Relaxed crystal structures

K3Cu2FeO4 (P42/n), relaxed in r2SCAN:
{"group": "P4_2/n", "origin": 1, "cell": {"a": 7.556, "c": 6.801}, "sites": [["Fe", "2a", 0, 0, 0], ["K", "2b", 0, 0, 0.5], ["K", "4e", 0, 0.5, 0.0521], ["Cu", "4c", 0.25, 0.25, 0.25], ["O", "8g", 0.2023, 0.0324, 0.1652]]}

KCuIO5 (C2/c), relaxed in r2SCAN:
{"group": "C2/c", "cell": {"a": 8.602, "b": 7.463, "c": 7.518, "beta": 80.89}, "sites": [["I", "4a", 0, 0, 0], ["Cu", "4c", 0.25, 0.25, 0], ["K", "4e", 0, 0.5464, 0.25], ["O", "8f", 0.2196, -0.0026, -0.0409], ["O", "8f", 0.022, 0.2431, 0.0488], ["O", "4e", 0, 0.921, 0.25]]}

KCuVO4 (C2/c), relaxed in r2SCAN:
{"group": "C2/c", "cell": {"a": 7.934, "b": 6.745, "c": 7.979, "beta": 85.08}, "sites": [["Cu", "4c", 0.25, 0.25, 0], ["V", "4e", 0, 0.9461, 0.25], ["K", "4e", 0, 0.452, 0.25], ["O", "8f", 0.1737, 0.0921, 0.195], ["O", "8f", 0.9609, 0.7908, 0.0865]]}

K2CuIO6 (R3), relaxed in r2SCAN:
{"group": "R3", "cell": {"a": 5.259, "c": 18.117}, "sites": [["Cu", "3a", 0, 0, 0.163], ["I", "3a", 0, 0, 0.833], ["K", "3a", 0, 0, 0.3531], ["K", "3a", 0, 0, 0.6387], ["O", "9b", 0.3472, 0.0688, 0.2255], ["O", "9b", 0.688, 0.9565, 0.7719]]}

K2CuIO6 (P-3m1), relaxed in r2SCAN:
{"group": "P-3m1", "cell": {"a": 5.891, "c": 5.159}, "sites": [["Cu", "1a", 0, 0, 0], ["I", "1b", 0, 0, 0.5], ["K", "2d", "1/3", "2/3", 0.7709], ["O", "6i", 0.144, 0.856, 0.2694]]}

K2CuXeO6 (C2/m), relaxed in r2SCAN:
{"group": "C2/m", "cell": {"a": 7.263, "b": 11.121, "c": 5.619, "beta": 123.35}, "sites": [["K", "4g", 0, 0.3201, 0], ["Cu", "2a", 0, 0, 0], ["Xe", "2c", 0, 0, 0.5], ["O", "4i", 0.2895, 0, 0.6339], ["O", "8j", 0.0483, 0.1146, 0.7771]]}

CuSe2O5 (C2/c), relaxed in r2SCAN:
{"group": "C2/c", "cell": {"a": 12.423, "b": 5.006, "c": 7.869, "beta": 111.28}, "sites": [["Cu", "4a", 0, 0, 0], ["Se", "8f", 0.1383, 0.4291, 0.3282], ["O", "8f", 0.1233, 0.225, 0.1533], ["O", "8f", 0.124, 0.2274, 0.4895], ["O", "4e", 0, 0.6083, 0.25]]}
